Relaxed surfaces of Cd3Te2Se (Cc)

Miller indices refer to the conventional cell with roughly a = 7.9 Å, b = 13.7 Å, c = 7.9 Å, beta = 109.4°. A slab's termination, or an adsorbate's site, needn't be the most stable one. Unless it was free, the lattice is the bulk crystal's, which may come from another functional.

A (001) slab (12 Cd, 4 Se and 8 Te atoms), relaxed in r2SCAN+rVV10 with the first 9 atoms held:
24
Lattice="7.811 0 0 3.9055 6.7673 0 0 0 28.9707" pbc="T T F"
Te 7.858 1.147 11.748
Te 3.964 3.34 11.745
Se 7.863 5.685 11.753
Cd 7.831 5.744 14.417
Cd 7.965 1.131 14.563
Cd 3.907 3.252 14.553
Se 2.661 1.083 15.435
Te 6.573 3.427 15.426
Te 10.468 5.621 15.43
Cd 2.717 1.156 8.001
Cd 6.471 3.263 7.995
Te 9.232 3.615 7.966
Te 5.021 5.639 8.005
Se 5.311 0.938 8.092
Cd 5.228 1.005 10.693
Cd 9.117 3.528 10.747
Cd 5.354 5.636 10.77
Cd 2.58 1.07 18.026
Cd 6.584 3.414 18.206
Cd 10.555 5.744 18.167
Se 5.273 5.716 19.176
Te 9.237 3.352 19.364
Te 5.267 1.161 19.453
Cd 7.961 1.026 20.286

A (101) slab (48 Cd, 16 Se and 32 Te atoms), relaxed in r2SCAN+rVV10 with the first 28 atoms held:
96
Lattice="12.7456 0 0 0 13.5345 0 0 0 30.3702" pbc="T T F"
Cd 3.147 1.131 11.899
Cd 9.52 5.636 11.899
Cd 6.358 7.79 13.959
Cd 12.731 12.512 13.959
Se 1.605 1.083 14.059
Te 7.978 1.147 14.053
Cd 0.079 3.252 14.059
Cd 6.451 3.516 14.059
Te 1.605 5.621 14.053
Se 7.977 5.685 14.059
Te 7.967 10.108 14.056
Te 1.594 10.194 14.056
Cd 12.705 7.898 14.155
Cd 6.332 12.404 14.155
Cd 3.17 1.023 16.215
Cd 9.543 5.744 16.215
Te 4.779 3.34 16.312
Te 11.152 3.427 16.312
Se 11.162 7.85 16.315
Te 4.79 7.914 16.309
Cd 9.636 10.019 16.315
Cd 3.264 10.283 16.315
Te 11.163 12.388 16.309
Se 4.79 12.452 16.315
Cd 9.517 1.131 16.411
Cd 3.144 5.636 16.411
Cd 12.728 7.79 18.471
Cd 6.355 12.512 18.471
Te 4.916 3.346 6.984
Te 11.289 3.422 6.984
Te 4.912 7.903 7.045
Te 11.285 12.398 7.045
Se 11.358 7.854 7.177
Se 4.985 12.448 7.177
Cd 10.12 10.021 7.836
Cd 3.747 10.28 7.836
Cd 3.68 1.034 7.857
Cd 9.967 1.155 7.886
Cd 3.594 5.612 7.886
Cd 10.053 5.733 7.857
Cd 6.391 3.253 9.364
Cd 0.018 3.514 9.364
Cd 0.045 7.792 9.378
Cd 6.417 12.51 9.378
Cd 6.242 7.911 9.507
Cd 12.615 12.391 9.507
Te 1.542 1.14 9.595
Se 7.992 1.118 9.59
Se 1.619 5.649 9.59
Te 7.915 5.627 9.595
Te 1.596 10.14 9.571
Te 7.969 10.161 9.571
Cd 9.579 1.044 11.747
Te 4.824 3.406 11.744
Te 11.197 3.361 11.744
Cd 3.207 5.723 11.747
Se 4.809 7.853 11.773
Te 11.207 7.9 11.768
Cd 3.292 10.037 11.829
Cd 9.665 10.265 11.829
Te 4.834 12.402 11.768
Se 11.181 12.449 11.773
Cd 6.477 3.249 18.544
Cd 0.104 3.519 18.544
Te 1.623 1.135 18.586
Se 8.004 1.076 18.606
Te 7.996 5.632 18.586
Se 1.632 5.691 18.606
Cd 6.347 7.923 18.632
Te 1.632 10.095 18.624
Te 8.004 10.206 18.624
Cd 12.719 12.379 18.632
Cd 9.523 1.036 20.835
Te 4.771 3.4 20.791
Te 11.143 3.368 20.791
Cd 3.15 5.731 20.835
Se 4.751 7.88 20.77
Te 11.138 7.911 20.79
Te 4.765 12.391 20.79
Se 11.124 12.421 20.77
Cd 3.11 1.128 21.021
Cd 9.482 5.639 21.021
Cd 3.193 10.042 21.008
Cd 9.566 10.26 21.008
Cd 6.767 7.831 22.426
Cd 0.394 12.471 22.426
Cd 0.54 3.316 22.537
Cd 6.913 3.451 22.537
Cd 0.488 7.895 22.584
Cd 6.861 12.407 22.584
Se 1.649 1.076 23.191
Se 8.022 5.692 23.191
Te 8.226 1.153 23.324
Te 1.853 5.615 23.324
Te 8.096 10.07 23.386
Te 1.723 10.231 23.386

A (33-1) slab (48 Cd, 16 Se and 32 Te atoms), relaxed in r2SCAN+rVV10 with the first 32 atoms held:
96
Lattice="7.8134 0 0 -0.0168 22.09 0 0 0 30.3653" pbc="T T F"
Cd 7.586 14.613 11.9
Cd 2.36 18.43 11.87
Te 0.979 2.694 14.036
Cd 3.653 3.561 13.958
Cd 3.484 14.752 14.021
Se 3.552 17.416 14.019
Cd 6.053 18.297 14.023
Te 6.158 21.106 14.014
Cd 1.029 21.969 13.955
Te 3.613 6.376 14.055
Te 6.242 10.061 14.057
Cd 1.064 11.07 14.125
Se 1.028 13.734 14.064
Cd 6.29 7.252 14.155
Cd 7.547 14.609 16.21
Cd 2.34 18.291 16.213
Te 4.946 2.701 16.312
Se 7.546 6.374 16.319
Cd 2.188 7.391 16.276
Se 2.256 10.056 16.274
Cd 4.757 10.937 16.278
Te 4.863 13.746 16.269
Te 7.48 17.424 16.291
Te 2.301 21.105 16.31
Cd 7.582 3.71 16.381
Cd 4.977 21.982 16.41
Cd 0.892 0.031 18.531
Se 0.96 2.695 18.529
Cd 3.461 3.576 18.533
Te 3.567 6.385 18.524
Cd 6.251 7.249 18.465
Cd 1.045 10.93 18.468
Te 4.707 2.861 7.023
Te 7.407 6.528 7.033
Te 2.298 10.094 7.024
Te 2.07 21.153 6.99
Se 7.334 17.453 7.131
Se 4.86 13.775 7.172
Cd 4.475 0.213 7.775
Cd 7.129 3.9 7.826
Cd 1.775 18.532 7.802
Cd 2.017 7.496 7.935
Cd 4.617 11.307 7.925
Cd 7.043 14.99 7.863
Cd 0.939 10.862 9.349
Cd 6.133 7.374 9.385
Cd 3.667 14.576 9.362
Cd 6.25 18.302 9.363
Cd 3.673 3.697 9.494
Te 0.997 13.681 9.54
Cd 1.068 21.938 9.486
Te 1.03 2.678 9.611
Se 3.655 6.377 9.612
Se 6.214 10.046 9.555
Te 3.587 17.393 9.551
Te 6.17 21.117 9.594
Se 4.821 2.708 11.722
Te 7.445 6.391 11.726
Cd 2.321 7.259 11.745
Te 2.267 10.077 11.748
Cd 4.953 10.929 11.729
Cd 4.746 0.039 11.817
Cd 7.33 3.576 11.814
Te 4.9 13.752 11.783
Te 7.518 17.434 11.771
Se 2.27 21.106 11.751
Te 6.17 10.069 18.561
Te 0.973 13.754 18.597
Cd 3.652 14.659 18.615
Te 3.608 17.471 18.614
Cd 6.265 18.456 18.602
Se 6.216 21.125 18.62
Te 4.955 2.652 20.743
Se 7.491 17.396 20.728
Te 2.287 21.08 20.747
Cd 7.645 3.534 20.821
Te 7.574 6.364 20.778
Te 2.336 10.081 20.815
Se 4.921 13.736 20.772
Cd 7.413 14.719 20.911
Cd 4.991 21.912 20.886
Cd 2.428 7.269 20.972
Cd 4.98 11.069 20.953
Cd 2.198 18.255 20.969
Cd 3.211 14.811 22.412
Cd 5.875 18.515 22.428
Cd 3.332 4.009 22.523
Cd 5.784 7.656 22.454
Cd 0.466 11.24 22.491
Cd 0.68 0.251 22.584
Se 3.588 6.496 23.191
Se 6.046 10.134 23.164
Te 0.93 2.89 23.324
Te 0.778 13.856 23.307
Te 3.496 17.414 23.304
Te 6.112 21.119 23.324
